Relaxed structures: Pmc21 AlGaN2(100) [wurtzite (11-20)] on Pnma Ba3GeO(010)

2 cells of AlGaN2(100) on 1 of Ba3GeO(010), with [011] along [001]; the film is strained by +4.9% and −1.9% in the plane and −0.4% along its normal. The learned potential PET-MAD placed the film on the substrate, for up to three pairs of terminations. DFT then relaxed up to 6 Å on each side of the interface, with the rest of the substrate held and the rest of the film rigid, and the same atoms of each slab alone.

The interface (24 Al, 30 Ba, 24 Ga, 10 Ge, 48 N and 10 O atoms), relaxed in r2SCAN+rVV10:
146
Lattice="7.5074 0 0 0 7.5859 0 0 0 60.48" pbc="T T F"
Ba 5.199 1.669 7.642
O 4.145 3.684 7.58
Ba 5.694 5.381 7.75
Ba 2.91 3.92 9.72
Ba 0.664 0.147 9.901
Ge 7.208 3.423 9.878
Ge 3.862 7.307 9.977
Ba 5.333 1.646 12.132
Ba 5.843 5.399 12.108
O 0.057 7.572 12.462
O 3.684 3.782 12.557
Ba 1.61 2.164 12.953
Ba 2.143 5.957 12.953
Ge 3.682 0.236 15.225
Ba 4.296 3.687 15.225
Ge 0.071 4.029 15.225
Ba 6.965 7.48 15.225
Ba 1.61 2.164 17.498
Ba 2.143 5.957 17.498
O 0 0 17.901
O 3.754 3.793 17.901
Ba 5.364 1.629 18.303
Ba 5.897 5.422 18.303
Ba 0.542 0.106 20.576
Ge 7.436 3.557 20.576
Ba 3.212 3.899 20.576
Ge 3.825 7.35 20.576
Ba 5.364 1.629 22.848
Ba 5.897 5.422 22.848
O 0 0 23.251
O 3.754 3.793 23.251
Ba 1.61 2.164 23.654
Ba 2.143 5.957 23.654
Ge 3.682 0.236 25.926
Ba 4.296 3.687 25.926
Ge 0.071 4.029 25.926
Ba 6.965 7.48 25.926
Ba 1.61 2.164 28.199
Ba 2.143 5.957 28.199
O 7.502 0.031 28.641
O 3.744 3.825 28.599
Ba 5.355 1.757 28.987
Ba 5.814 5.516 28.959
Ge 0.068 3.594 30.824
Ge 3.701 7.386 30.962
Ba 0.386 0.157 31.254
Ba 3.234 3.998 31.523
Ba 6.453 4.31 33.684
Ba 4.067 0.828 33.937
O 4.213 3.289 34.089
Al 3.425 3.473 35.668
N 6.577 1.392 35.768
N 2.207 2.03 35.792
N 2.787 5.199 35.829
N 5.906 5.891 35.834
Al 7.167 7.235 35.892
Al 0.498 2.471 36.083
Al 4.178 6.23 36.22
Ga 2.29 0.871 37.342
Ga 5.406 1.539 37.321
N 4.561 3.28 37.301
Ga 1.64 5.297 37.321
N 4.03 0.051 37.407
N 0.265 3.816 37.363
Ga 6.031 4.635 37.359
N 0.819 7.067 37.371
N 6.551 1.379 38.93
N 2.14 2.04 38.933
Al 3.517 3.419 38.894
N 2.797 5.173 38.938
N 5.893 5.827 38.94
Al 7.268 7.209 38.939
Al 0.403 2.765 38.971
Al 4.152 6.564 38.998
N 4.01 0.055 40.521
Ga 2.252 0.889 40.5
Ga 5.399 1.512 40.498
N 4.563 3.268 40.486
N 0.254 3.841 40.508
Ga 6.003 4.67 40.505
Ga 1.648 5.296 40.498
N 0.817 7.061 40.503
N 6.554 1.375 42.068
N 2.128 2.04 42.068
Al 0.394 2.778 42.068
Al 3.516 3.412 42.067
N 2.801 5.168 42.068
N 5.882 5.833 42.068
Al 4.148 6.571 42.068
Al 7.27 7.205 42.067
N 4.016 0.052 43.633
Ga 2.26 0.884 43.633
Ga 5.404 1.506 43.633
N 4.576 3.264 43.632
N 0.262 3.845 43.633
Ga 6.013 4.677 43.633
Ga 1.65 5.299 43.633
N 0.822 7.057 43.632
N 6.554 1.375 45.197
N 2.128 2.04 45.197
Al 0.394 2.778 45.198
Al 3.516 3.412 45.197
N 2.801 5.168 45.197
N 5.882 5.833 45.197
Al 4.148 6.571 45.198
Al 7.27 7.205 45.197
N 4.016 0.052 46.763
Ga 2.26 0.884 46.763
Ga 5.404 1.506 46.763
N 4.576 3.264 46.762
N 0.262 3.845 46.763
Ga 6.013 4.677 46.763
Ga 1.65 5.299 46.763
N 0.822 7.057 46.762
N 6.564 1.375 48.323
N 2.139 2.048 48.323
Al 0.4 2.775 48.321
Al 3.517 3.415 48.321
N 2.81 5.168 48.323
N 5.892 5.841 48.323
Al 4.153 6.568 48.321
Al 7.271 7.208 48.321
N 4.022 0.039 49.887
Ga 2.266 0.883 49.866
Ga 5.402 1.511 49.866
N 4.568 3.276 49.888
N 0.268 3.832 49.887
Ga 6.02 4.676 49.866
Ga 1.649 5.304 49.866
N 0.814 7.069 49.888
N 6.569 1.385 51.467
N 2.148 2.054 51.466
Al 0.421 2.77 51.485
Al 3.511 3.436 51.485
N 2.816 5.179 51.467
N 5.902 5.847 51.466
Al 4.174 6.563 51.485
Al 7.264 7.229 51.485
Ga 2.292 0.664 52.798
Ga 5.187 1.538 52.8
Ga 6.046 4.457 52.798
Ga 1.433 5.331 52.8
N 4.047 0.1 52.964
N 4.627 3.297 52.965
N 0.294 3.893 52.964
N 0.873 7.09 52.965

The strained slab of Pmc21 AlGaN2(100) [wurtzite (11-20)] alone (24 Al, 24 Ga and 48 N atoms), relaxed in r2SCAN+rVV10:
96
Lattice="7.5074 0 0 0 7.5859 0 0 0 30.24" pbc="T T F"
N 6.603 1.395 6.543
N 2.165 2.098 6.542
N 2.85 5.188 6.543
N 5.918 5.891 6.542
Al 0.442 2.565 6.743
Al 3.314 3.462 6.744
Al 4.196 6.358 6.743
Al 7.067 7.255 6.744
Ga 2.28 0.89 8.038
Ga 5.403 1.522 8.041
Ga 6.034 4.683 8.038
Ga 1.65 5.315 8.041
N 4.016 0.055 8.088
N 4.589 3.274 8.09
N 0.262 3.848 8.088
N 0.835 7.067 8.09
N 6.555 1.377 9.656
N 2.143 2.044 9.655
Al 0.401 2.776 9.676
Al 3.521 3.418 9.675
N 2.801 5.17 9.656
N 5.896 5.837 9.655
Al 4.155 6.569 9.676
Al 7.274 7.211 9.675
N 4.014 0.051 11.226
Ga 2.261 0.89 11.218
Ga 5.407 1.505 11.22
N 4.581 3.269 11.226
N 0.261 3.844 11.226
Ga 6.015 4.683 11.218
Ga 1.653 5.298 11.22
N 0.827 7.062 11.226
N 6.562 1.379 12.788
N 2.136 2.044 12.788
Al 0.402 2.781 12.788
Al 3.524 3.415 12.787
N 2.808 5.172 12.788
N 5.89 5.837 12.788
Al 4.156 6.574 12.788
Al 7.278 7.208 12.787
N 4.024 0.055 14.353
Ga 2.267 0.887 14.353
Ga 5.412 1.509 14.353
N 4.583 3.268 14.352
N 0.27 3.848 14.353
Ga 6.021 4.68 14.353
Ga 1.658 5.302 14.353
N 0.83 7.061 14.352
N 6.562 1.379 15.917
N 2.136 2.044 15.917
Al 0.402 2.781 15.918
Al 3.524 3.415 15.917
N 2.808 5.172 15.917
N 5.89 5.837 15.917
Al 4.156 6.574 15.918
Al 7.278 7.208 15.917
N 4.024 0.055 17.483
Ga 2.267 0.887 17.483
Ga 5.412 1.509 17.483
N 4.583 3.268 17.482
N 0.27 3.848 17.483
Ga 6.021 4.68 17.483
Ga 1.658 5.302 17.483
N 0.83 7.061 17.482
N 6.571 1.378 19.043
N 2.146 2.052 19.043
Al 0.407 2.779 19.041
Al 3.525 3.418 19.041
N 2.817 5.171 19.043
N 5.9 5.845 19.043
Al 4.161 6.572 19.041
Al 7.278 7.211 19.041
N 4.03 0.042 20.607
Ga 2.274 0.887 20.586
Ga 5.41 1.515 20.586
N 4.575 3.28 20.608
N 0.276 3.835 20.607
Ga 6.028 4.679 20.586
Ga 1.657 5.308 20.586
N 0.822 7.072 20.608
N 6.577 1.389 22.187
N 2.156 2.058 22.186
Al 0.428 2.773 22.205
Al 3.518 3.44 22.205
N 2.823 5.182 22.187
N 5.91 5.851 22.186
Al 4.182 6.566 22.205
Al 7.272 7.233 22.205
Ga 2.3 0.668 23.518
Ga 5.195 1.541 23.52
Ga 6.053 4.461 23.518
Ga 1.441 5.334 23.52
N 4.055 0.104 23.684
N 4.635 3.3 23.685
N 0.301 3.896 23.684
N 0.881 7.093 23.685

The interface (24 Al, 30 Ba, 24 Ga, 10 Ge, 48 N and 10 O atoms), relaxed in r2SCAN+rVV10:
146
Lattice="7.5074 0 0 0 7.5859 0 0 0 60.48" pbc="T T F"
O 4.145 3.684 7.546
Ba 5.199 1.669 7.608
Ba 5.694 5.381 7.715
Ba 2.91 3.92 9.686
Ge 7.208 3.423 9.844
Ba 0.664 0.147 9.866
Ge 3.862 7.307 9.942
Ba 5.333 1.646 12.098
Ba 5.843 5.399 12.073
O 0.057 7.572 12.428
O 3.684 3.782 12.523
Ba 1.61 2.164 12.918
Ba 2.143 5.957 12.918
Ge 3.682 0.236 15.191
Ba 4.296 3.687 15.191
Ge 0.071 4.029 15.191
Ba 6.965 7.48 15.191
Ba 1.61 2.164 17.463
Ba 2.143 5.957 17.463
O 0 0 17.866
O 3.754 3.793 17.866
Ba 5.364 1.629 18.269
Ba 5.897 5.422 18.269
Ba 0.542 0.106 20.541
Ge 7.436 3.557 20.541
Ba 3.212 3.899 20.541
Ge 3.825 7.35 20.541
Ba 5.364 1.629 22.814
Ba 5.897 5.422 22.814
O 0 0 23.216
O 3.754 3.793 23.216
Ba 1.61 2.164 23.619
Ba 2.143 5.957 23.619
Ge 3.682 0.236 25.892
Ba 4.296 3.687 25.892
Ge 0.071 4.029 25.892
Ba 6.965 7.48 25.892
Ba 1.61 2.164 28.164
Ba 2.143 5.957 28.164
O 3.764 3.857 28.502
O 7.494 0.057 28.594
Ba 5.397 1.822 28.937
Ba 5.795 5.597 28.897
Ge 0.084 3.692 30.72
Ge 3.689 7.473 30.83
Ba 0.401 0.152 31.308
Ba 3.293 4.051 31.528
Ba 6.607 4.241 33.724
O 4.259 3.317 33.836
Ba 4.193 0.85 33.882
Ga 7.314 7.19 35.416
Ga 3.454 3.463 35.546
N 6.493 1.419 35.607
N 2.24 1.946 35.64
N 2.699 5.188 35.668
N 5.911 5.791 35.713
Ga 0.495 2.446 35.95
Ga 4.156 6.224 36.034
N 4.705 3.28 37.135
N 0.94 7.091 37.142
N 4.058 0.164 37.19
Al 2.321 0.853 37.173
Al 5.436 1.541 37.155
N 0.287 3.931 37.169
Al 6.064 4.658 37.2
Al 1.628 5.339 37.153
N 2.159 1.94 38.749
Ga 3.545 3.412 38.71
Ga 7.301 7.207 38.709
N 6.467 1.388 38.753
Ga 0.408 2.779 38.792
N 2.703 5.18 38.751
N 5.915 5.734 38.769
Ga 4.161 6.573 38.805
N 4.028 0.167 40.326
Al 2.284 0.889 40.316
Al 5.411 1.532 40.312
N 4.693 3.28 40.305
N 0.276 3.955 40.321
Al 6.04 4.677 40.324
Al 1.656 5.326 40.313
N 0.939 7.076 40.308
N 6.465 1.375 41.878
N 2.151 1.956 41.88
Ga 0.395 2.788 41.879
Ga 3.539 3.41 41.879
N 2.711 5.168 41.878
N 5.905 5.749 41.88
Ga 4.149 6.581 41.879
Ga 7.293 7.203 41.879
N 4.017 0.151 43.444
Al 2.284 0.889 43.444
Al 5.405 1.523 43.443
N 4.69 3.28 43.444
N 0.264 3.945 43.444
Al 6.037 4.682 43.444
Al 1.652 5.316 43.443
N 0.936 7.072 43.444
N 6.465 1.375 45.008
N 2.151 1.956 45.009
Ga 0.395 2.788 45.009
Ga 3.539 3.41 45.009
N 2.711 5.168 45.008
N 5.905 5.749 45.009
Ga 4.149 6.581 45.009
Ga 7.293 7.203 45.009
N 4.017 0.151 46.573
Al 2.284 0.889 46.574
Al 5.405 1.523 46.573
N 4.69 3.28 46.573
N 0.264 3.945 46.573
Al 6.037 4.682 46.574
Al 1.652 5.316 46.573
N 0.936 7.072 46.573
N 6.465 1.378 48.133
N 2.145 1.953 48.135
Ga 0.391 2.789 48.138
Ga 3.535 3.407 48.137
N 2.711 5.171 48.133
N 5.899 5.746 48.135
Ga 4.145 6.582 48.138
Ga 7.289 7.2 48.137
N 4.024 0.152 49.7
Al 2.282 0.883 49.679
Al 5.401 1.525 49.678
N 4.685 3.278 49.701
N 0.27 3.945 49.7
Al 6.036 4.676 49.679
Al 1.647 5.318 49.678
N 0.931 7.071 49.701
N 6.477 1.379 51.264
N 2.143 1.962 51.267
Ga 0.409 2.792 51.314
Ga 3.535 3.422 51.315
N 2.724 5.172 51.264
N 5.897 5.755 51.267
Ga 4.162 6.585 51.314
Ga 7.289 7.215 51.315
Al 2.328 0.677 52.603
Al 5.201 1.571 52.601
Al 6.081 4.47 52.603
Al 1.447 5.364 52.601
N 4.049 0.212 52.804
N 4.741 3.298 52.804
N 0.296 4.005 52.804
N 0.987 7.091 52.804

The strained slab of Pmc21 AlGaN2(100) [wurtzite (11-20)] alone (24 Al, 24 Ga and 48 N atoms), relaxed in r2SCAN+rVV10:
96
Lattice="7.5074 0 0 0 7.5859 0 0 0 30.24" pbc="T T F"
N 6.569 1.416 6.553
N 2.227 2.023 6.555
N 2.816 5.209 6.553
N 5.98 5.816 6.555
Ga 0.473 2.589 6.712
Ga 3.379 3.453 6.712
Ga 4.227 6.382 6.712
Ga 7.133 7.246 6.712
Al 2.357 0.898 8.03
Al 5.455 1.558 8.031
Al 6.111 4.691 8.03
Al 1.701 5.351 8.031
N 4.087 0.183 8.052
N 4.759 3.301 8.054
N 0.333 3.976 8.052
N 1.006 7.094 8.054
N 6.507 1.398 9.637
N 2.204 1.956 9.637
Ga 0.449 2.8 9.646
Ga 3.585 3.426 9.646
N 2.753 5.191 9.637
N 5.957 5.749 9.637
Ga 4.203 6.593 9.646
Ga 7.339 7.219 9.646
N 4.077 0.173 11.199
Al 2.338 0.901 11.196
Al 5.458 1.538 11.195
N 4.748 3.292 11.199
N 0.324 3.966 11.199
Al 6.092 4.694 11.196
Al 1.705 5.331 11.195
N 0.995 7.085 11.199
N 6.514 1.387 12.76
N 2.2 1.968 12.761
Ga 0.444 2.8 12.761
Ga 3.588 3.422 12.761
N 2.76 5.18 12.76
N 5.954 5.761 12.761
Ga 4.197 6.593 12.761
Ga 7.342 7.215 12.761
N 4.066 0.164 14.325
Al 2.332 0.901 14.326
Al 5.454 1.535 14.325
N 4.739 3.292 14.325
N 0.313 3.957 14.325
Al 6.086 4.694 14.326
Al 1.701 5.328 14.325
N 0.985 7.085 14.325
N 6.514 1.387 15.89
N 2.2 1.968 15.891
Ga 0.444 2.8 15.891
Ga 3.588 3.422 15.89
N 2.76 5.18 15.89
N 5.954 5.761 15.891
Ga 4.197 6.593 15.891
Ga 7.342 7.215 15.89
N 4.066 0.164 17.455
Al 2.332 0.901 17.456
Al 5.454 1.535 17.455
N 4.739 3.292 17.455
N 0.313 3.957 17.455
Al 6.086 4.694 17.456
Al 1.701 5.328 17.455
N 0.985 7.085 17.455
N 6.514 1.39 19.015
N 2.194 1.966 19.016
Ga 0.44 2.801 19.019
Ga 3.584 3.419 19.019
N 2.76 5.183 19.015
N 5.947 5.758 19.016
Ga 4.194 6.594 19.019
Ga 7.338 7.212 19.019
N 4.073 0.164 20.582
Al 2.331 0.895 20.561
Al 5.45 1.538 20.56
N 4.733 3.29 20.583
N 0.319 3.957 20.582
Al 6.085 4.688 20.561
Al 1.696 5.33 20.56
N 0.98 7.083 20.583
N 6.526 1.391 22.146
N 2.192 1.974 22.149
N 2.773 5.184 22.146
N 5.946 5.767 22.149
Ga 0.458 2.804 22.196
Ga 3.584 3.434 22.196
Ga 4.211 6.597 22.196
Ga 7.337 7.227 22.196
Al 2.377 0.689 23.485
Al 5.25 1.583 23.483
Al 6.13 4.482 23.485
Al 1.496 5.376 23.483
N 4.098 0.224 23.686
N 4.79 3.31 23.686
N 0.345 4.017 23.686
N 1.036 7.103 23.686
